Relaxed surfaces of NiOsIr (Imm2)

Miller indices refer to the conventional cell with roughly a = 2.7 Å, b = 3.7 Å, c = 7.8 Å. A slab's termination, or an adsorbate's site, needn't be the most stable one. Unless it was free, the lattice is the bulk crystal's, which may come from another functional.

A (110) slab (4 Ir, 4 Ni and 4 Os atoms), relaxed in r2SCAN:
12
Lattice="4.5294 0 0 -2.2283 3.9434 0 0 0 20.905" pbc="T T F"
Ir 2.262 1.298 7.233
Ni 2.285 3.939 7.16
Os 0.044 2.626 7.287
Os 3.067 0.033 9.323
Ni 0.766 1.356 9.376
Ir -1.466 2.672 9.389
Ir 1.584 0.137 11.516
Ni 1.6 2.784 11.529
Os -0.646 1.432 11.582
Os 0.138 2.788 13.618
Ni 0.098 0.191 13.745
Ir 2.386 1.51 13.672

A (110) slab with N added as an adsorbate (12 Ir, 1 N, 12 Ni and 12 Os atoms), relaxed in r2SCAN with the first 18 atoms held:
37
Lattice="-6.7578 3.9434 0 -0.0728 -7.8868 0 0 0 20.905" pbc="T T F"
Ni -2.317 -3.948 5.91
Ni -4.545 -0.004 5.91
Ni -0.016 -0.004 5.91
Os -4.559 -5.26 6.037
Ir -4.569 -2.645 5.983
Ir -0.039 -2.645 5.983
Os -6.787 -1.317 6.037
Os -2.257 -1.317 6.037
Ir -2.268 1.298 5.983
Ir -1.539 -5.215 8.139
Os -3.764 -3.91 8.073
Ni -6.064 -2.588 8.126
Ni -1.535 -2.588 8.126
Ir -3.767 -1.272 8.139
Os -5.992 0.033 8.073
Os -1.463 0.033 8.073
Ni -3.763 1.356 8.126
Ir -5.995 2.672 8.139
Os -0.715 -6.457 10.317
Ni -2.998 -5.096 10.259
Ir -5.26 -3.797 10.266
Ir -0.703 -3.794 10.276
Os -2.927 -2.49 10.344
Ni -5.222 -1.151 10.276
Ni -0.711 -1.165 10.256
Ir -2.93 0.144 10.268
Os -5.183 1.459 10.334
Os -4.41 -5.075 12.346
Ir -2.207 -6.331 12.404
Ir -4.465 -2.455 12.449
Os -6.687 -1.179 12.38
Os -2.256 -1.136 12.443
Ni -2.229 -3.787 12.469
Ni -4.416 0.201 12.48
Ir -6.64 1.4 12.482
Ni -6.719 -3.787 12.603
N -0.758 -1.173 13.546

A (110) slab with N added as an adsorbate (12 Ir, 1 N, 12 Ni and 12 Os atoms), relaxed in r2SCAN with the first 18 atoms held:
37
Lattice="-6.7578 3.9434 0 -0.0728 -7.8868 0 0 0 20.905" pbc="T T F"
Ni -2.317 -3.948 5.91
Ni -4.545 -0.004 5.91
Ni -0.016 -0.004 5.91
Os -4.559 -5.26 6.037
Ir -4.569 -2.645 5.983
Ir -0.039 -2.645 5.983
Os -6.787 -1.317 6.037
Os -2.257 -1.317 6.037
Ir -2.268 1.298 5.983
Ir -1.539 -5.215 8.139
Os -3.764 -3.91 8.073
Ni -6.064 -2.588 8.126
Ni -1.535 -2.588 8.126
Ir -3.767 -1.272 8.139
Os -5.992 0.033 8.073
Os -1.463 0.033 8.073
Ni -3.763 1.356 8.126
Ir -5.995 2.672 8.139
Os -0.715 -6.453 10.29
Ni -2.999 -5.116 10.281
Ir -5.265 -3.804 10.273
Ir -0.725 -3.827 10.27
Os -2.957 -2.501 10.308
Ni -5.235 -1.167 10.264
Ni -0.697 -1.164 10.287
Ir -2.94 0.139 10.26
Os -5.18 1.431 10.332
Os -4.48 -5.078 12.378
Ni -2.218 -3.723 12.445
Ir -4.402 -2.435 12.41
Os -2.174 -1.193 12.357
Os -6.63 -1.078 12.438
Ir -6.668 1.545 12.443
Ir -2.287 -6.383 12.463
Ni -4.424 0.191 12.504
Ni -6.751 -3.73 12.625
N -0.695 -6.215 13.589

A (110) slab with O added as an adsorbate (12 Ir, 12 Ni, 1 O and 12 Os atoms), relaxed in r2SCAN with the first 18 atoms held:
37
Lattice="-6.7578 3.9434 0 -0.0728 -7.8868 0 0 0 20.905" pbc="T T F"
Ni -2.317 -3.948 5.91
Ni -4.545 -0.004 5.91
Ni -0.016 -0.004 5.91
Os -4.559 -5.26 6.037
Ir -4.569 -2.645 5.983
Ir -0.039 -2.645 5.983
Os -6.787 -1.317 6.037
Os -2.257 -1.317 6.037
Ir -2.268 1.298 5.983
Ir -1.539 -5.215 8.139
Os -3.764 -3.91 8.073
Ni -6.064 -2.588 8.126
Ni -1.535 -2.588 8.126
Ir -3.767 -1.272 8.139
Os -5.992 0.033 8.073
Os -1.463 0.033 8.073
Ni -3.763 1.356 8.126
Ir -5.995 2.672 8.139
Os -0.697 -6.436 10.338
Ni -2.999 -5.096 10.265
Ir -5.235 -3.798 10.265
Ir -0.701 -3.809 10.283
Os -2.957 -2.492 10.339
Ni -5.24 -1.162 10.269
Ni -0.699 -1.155 10.257
Ir -2.956 0.144 10.271
Os -5.167 1.429 10.32
Os -2.122 -1.13 12.347
Ir -2.217 -6.37 12.431
Os -4.453 -5.096 12.365
Os -6.77 -1.143 12.445
Ir -6.663 1.557 12.401
Ni -6.759 -3.779 12.472
Ni -2.174 -3.737 12.477
Ir -4.42 -2.532 12.476
Ni -4.421 0.185 12.57
O -5.273 -1.14 13.668

A (110) slab with O added as an adsorbate (12 Ir, 12 Ni, 1 O and 12 Os atoms), relaxed in r2SCAN with the first 18 atoms held:
37
Lattice="-6.7578 3.9434 0 -0.0728 -7.8868 0 0 0 20.905" pbc="T T F"
Ni -2.317 -3.948 5.91
Ni -4.545 -0.004 5.91
Ni -0.016 -0.004 5.91
Os -4.559 -5.26 6.037
Ir -4.569 -2.645 5.983
Ir -0.039 -2.645 5.983
Os -6.787 -1.317 6.037
Os -2.257 -1.317 6.037
Ir -2.268 1.298 5.983
Ir -1.539 -5.215 8.139
Os -3.764 -3.91 8.073
Ni -6.064 -2.588 8.126
Ni -1.535 -2.588 8.126
Ir -3.767 -1.272 8.139
Os -5.992 0.033 8.073
Os -1.463 0.033 8.073
Ni -3.763 1.356 8.126
Ir -5.995 2.672 8.139
Os -0.708 -6.435 10.326
Ni -3 -5.096 10.284
Ir -5.245 -3.796 10.262
Ir -0.71 -3.816 10.276
Os -2.943 -2.504 10.335
Ni -0.709 -1.156 10.272
Ni -5.223 -1.15 10.259
Ir -2.942 0.166 10.268
Os -5.177 1.444 10.327
Os -4.516 -5.081 12.366
Ir -4.467 -2.407 12.41
Os -6.707 -1.154 12.437
Os -2.184 -1.122 12.36
Ir -6.671 1.582 12.416
Ir -2.23 -6.425 12.468
Ni -6.716 -3.766 12.493
Ni -4.483 0.203 12.46
Ni -2.224 -3.71 12.596
O -1.391 -4.99 13.73

A (110) slab with O added as an adsorbate (12 Ir, 12 Ni, 1 O and 12 Os atoms), relaxed in r2SCAN with the first 18 atoms held:
37
Lattice="-6.7578 3.9434 0 -0.0728 -7.8868 0 0 0 20.905" pbc="T T F"
Ni -2.317 -3.948 5.91
Ni -4.545 -0.004 5.91
Ni -0.016 -0.004 5.91
Os -4.559 -5.26 6.037
Ir -4.569 -2.645 5.983
Ir -0.039 -2.645 5.983
Os -6.787 -1.317 6.037
Os -2.257 -1.317 6.037
Ir -2.268 1.298 5.983
Ir -1.539 -5.215 8.139
Os -3.764 -3.91 8.073
Ni -6.064 -2.588 8.126
Ni -1.535 -2.588 8.126
Ir -3.767 -1.272 8.139
Os -5.992 0.033 8.073
Os -1.463 0.033 8.073
Ni -3.763 1.356 8.126
Ir -5.995 2.672 8.139
Ir -2.946 0.138 10.247
Os -0.696 -6.431 10.33
Ni -3.003 -5.106 10.263
Ir -5.258 -3.804 10.26
Ir -0.709 -3.844 10.276
Os -2.962 -2.507 10.311
Ni -5.258 -1.163 10.286
Ni -0.707 -1.175 10.265
Os -5.199 1.424 10.317
Os -2.176 -1.159 12.349
Ir -2.271 -6.41 12.397
Os -4.486 -5.104 12.354
Ni -6.757 -3.78 12.448
Ni -2.249 -3.757 12.43
Ir -4.442 -2.448 12.413
Ni -4.441 0.181 12.438
Ir -6.684 1.53 12.418
Os -6.717 -1.141 12.751
O -6.792 -1.187 14.445

A (110) slab (12 Ir, 12 Ni and 12 Os atoms), relaxed in HSE06+D4 with the first 18 atoms held:
36
Lattice="-6.7578 3.9434 0 -0.0728 -7.8868 0 0 0 20.905" pbc="T T F"
Ni -2.317 -3.948 5.91
Ni -4.545 -0.004 5.91
Ni -0.016 -0.004 5.91
Os -4.559 -5.26 6.037
Ir -4.569 -2.645 5.983
Ir -0.039 -2.645 5.983
Os -6.787 -1.317 6.037
Os -2.257 -1.317 6.037
Ir -2.268 1.298 5.983
Ir -1.539 -5.215 8.139
Os -3.764 -3.91 8.073
Ni -6.064 -2.588 8.126
Ni -1.535 -2.588 8.126
Ir -3.767 -1.272 8.139
Os -5.992 0.033 8.073
Os -1.463 0.033 8.073
Ni -3.763 1.356 8.126
Ir -5.995 2.672 8.139
Ni -2.994 -5.084 10.233
Ir -5.238 -3.79 10.222
Ir -0.708 -3.79 10.222
Ni -5.222 -1.141 10.233
Ni -0.693 -1.141 10.233
Ir -2.937 0.153 10.222
Os -0.706 -6.443 10.291
Os -2.934 -2.5 10.291
Os -5.163 1.443 10.291
Ir -2.214 -6.348 12.336
Os -4.454 -5.081 12.29
Ir -4.442 -2.405 12.336
Os -6.683 -1.137 12.29
Os -2.153 -1.137 12.29
Ir -6.67 1.539 12.336
Ni -6.735 -3.716 12.447
Ni -2.206 -3.716 12.447
Ni -4.434 0.228 12.447

A (110) slab with N added as an adsorbate (12 Ir, 1 N, 12 Ni and 12 Os atoms), relaxed in HSE06+D4 with the first 18 atoms held:
37
Lattice="-6.7578 3.9434 0 -0.0728 -7.8868 0 0 0 20.905" pbc="T T F"
Ni -2.317 -3.948 5.91
Ni -4.545 -0.004 5.91
Ni -0.016 -0.004 5.91
Os -4.559 -5.26 6.037
Ir -4.569 -2.645 5.983
Ir -0.039 -2.645 5.983
Os -6.787 -1.317 6.037
Os -2.257 -1.317 6.037
Ir -2.268 1.298 5.983
Ir -1.539 -5.215 8.139
Os -3.764 -3.91 8.073
Ni -6.064 -2.588 8.126
Ni -1.535 -2.588 8.126
Ir -3.767 -1.272 8.139
Os -5.992 0.033 8.073
Os -1.463 0.033 8.073
Ni -3.763 1.356 8.126
Ir -5.995 2.672 8.139
Ni -2.986 -5.075 10.221
Ir -5.261 -3.784 10.223
Ir -0.686 -3.777 10.232
Ni -5.214 -1.133 10.232
Ni -0.709 -1.148 10.224
Ir -2.918 0.166 10.224
Os -0.699 -6.446 10.265
Os -2.913 -2.476 10.302
Os -5.166 1.471 10.302
Ir -2.178 -6.299 12.323
Os -4.388 -5.05 12.269
Os -6.676 -1.162 12.307
Ni -2.238 -3.762 12.424
Ir -4.467 -2.427 12.368
Os -2.257 -1.12 12.365
Ni -4.408 0.238 12.439
Ir -6.639 1.403 12.404
Ni -6.715 -3.798 12.579
N -0.766 -1.18 13.441

A (110) slab with O added as an adsorbate (12 Ir, 12 Ni, 1 O and 12 Os atoms), relaxed in HSE06+D4 with the first 18 atoms held:
37
Lattice="-6.7578 3.9434 0 -0.0728 -7.8868 0 0 0 20.905" pbc="T T F"
Ni -2.317 -3.948 5.91
Ni -4.545 -0.004 5.91
Ni -0.016 -0.004 5.91
Os -4.559 -5.26 6.037
Ir -4.569 -2.645 5.983
Ir -0.039 -2.645 5.983
Os -6.787 -1.317 6.037
Os -2.257 -1.317 6.037
Ir -2.268 1.298 5.983
Ir -1.539 -5.215 8.139
Os -3.764 -3.91 8.073
Ni -6.064 -2.588 8.126
Ni -1.535 -2.588 8.126
Ir -3.767 -1.272 8.139
Os -5.992 0.033 8.073
Os -1.463 0.033 8.073
Ni -3.763 1.356 8.126
Ir -5.995 2.672 8.139
Ni -2.993 -5.076 10.227
Ir -5.219 -3.785 10.219
Ir -0.688 -3.787 10.239
Ni -5.242 -1.149 10.227
Ni -0.688 -1.134 10.224
Ir -2.96 0.161 10.23
Os -0.683 -6.424 10.303
Os -2.94 -2.475 10.311
Os -5.151 1.439 10.268
Os -4.448 -5.072 12.298
Os -2.106 -1.101 12.273
Ir -6.63 1.584 12.32
Ir -2.217 -6.338 12.359
Ni -6.775 -3.758 12.434
Ni -2.166 -3.701 12.439
Ir -4.427 -2.532 12.393
Os -6.779 -1.129 12.373
Ni -4.428 0.152 12.545
O -5.277 -1.148 13.563

A (110) slab with O added as an adsorbate (12 Ir, 12 Ni, 1 O and 12 Os atoms), relaxed in HSE06+D4 with the first 18 atoms held:
37
Lattice="-6.7578 3.9434 0 -0.0728 -7.8868 0 0 0 20.905" pbc="T T F"
Ni -2.317 -3.948 5.91
Ni -4.545 -0.004 5.91
Ni -0.016 -0.004 5.91
Os -4.559 -5.26 6.037
Ir -4.569 -2.645 5.983
Ir -0.039 -2.645 5.983
Os -6.787 -1.317 6.037
Os -2.257 -1.317 6.037
Ir -2.268 1.298 5.983
Ir -1.539 -5.215 8.139
Os -3.764 -3.91 8.073
Ni -6.064 -2.588 8.126
Ni -1.535 -2.588 8.126
Ir -3.767 -1.272 8.139
Os -5.992 0.033 8.073
Os -1.463 0.033 8.073
Ni -3.763 1.356 8.126
Ir -5.995 2.672 8.139
Ni -2.997 -5.084 10.243
Ir -5.24 -3.783 10.221
Ir -0.704 -3.807 10.235
Ni -5.216 -1.13 10.219
Ni -0.707 -1.14 10.233
Ir -2.942 0.188 10.222
Os -0.696 -6.423 10.278
Os -2.935 -2.5 10.291
Os -5.164 1.446 10.301
Os -4.522 -5.069 12.297
Ir -4.455 -2.386 12.333
Os -2.181 -1.103 12.281
Ir -6.671 1.616 12.341
Ir -2.211 -6.416 12.393
Os -6.709 -1.158 12.358
Ni -4.491 0.226 12.418
Ni -6.707 -3.749 12.452
Ni -2.204 -3.724 12.559
O -1.375 -4.993 13.637
